Relaxed point defects in Zr2TaAlTi2N6 (C2/m)

Each is one defect in a periodic cell, named by the atoms that it adds and removes. Nearby atoms may have rearranged, and its site needn't be the most stable one. Unless it was free, the lattice is the bulk crystal's, which may come from another functional.

One interstitial H atom (Al4HN24Ta4Ti8Zr8), relaxed in r2SCAN with the lattice free:
49
Lattice="-6.2511 -4.6081 -5.0714 1.7993 -0.0023 10.1444 -6.25 4.6091 -5.0737" pbc="T T T"
N -11.596 0.002 -8.788
N -9.795 0.021 -6.402
Zr -8.9 -1.534 -5.069
Zr -8.895 1.554 -5.055
N -5.327 -1.436 -3.7
N -8.032 0.005 -3.681
N -5.318 1.45 -3.702
Al -9.792 -0.002 -2.553
Al -4.463 0.003 -2.553
Ti -4.459 -3.079 -2.484
Ti -7.129 -1.512 -2.493
Ti -7.122 1.519 -2.474
Ti -4.436 3.1 -2.497
N -6.295 -3.189 -1.53
N -8.935 -1.442 -1.389
N -3.603 -1.449 -1.356
N -6.157 -0.004 -1.368
N -8.925 1.458 -1.366
N -3.599 1.471 -1.372
N -6.237 3.185 -1.371
Ta -5.39 -4.531 -0.002
Zr -5.335 -1.532 0.015
Ta -7.997 0.01 -0.043
Ta -2.65 0.021 -0.048
Zr -5.336 1.561 0.007
H -6.189 -3.079 0.594
N -4.427 3.182 1.348
N -7.125 -1.359 1.43
N -1.735 -1.424 1.383
N -4.468 0.003 1.376
N -7.105 1.46 1.382
N -1.762 1.455 1.354
N -4.323 -3.168 1.451
Al -6.236 0.021 2.521
Al -0.879 0.003 2.496
Ti -6.216 -3.091 2.633
Ti -3.534 -1.52 2.606
Ti -3.552 1.515 2.595
Ti -6.234 3.087 2.606
N -5.362 -1.432 3.691
N -2.602 0.01 3.707
N -5.367 1.448 3.684
Ta -4.442 0.006 5.038
Zr -4.43 -3.062 5.068
Zr -1.752 -1.533 5.075
Zr -1.74 1.543 5.069
Zr -4.425 3.067 5.068
N -0.956 -0.049 6.526
N 0.987 -0.01 8.775
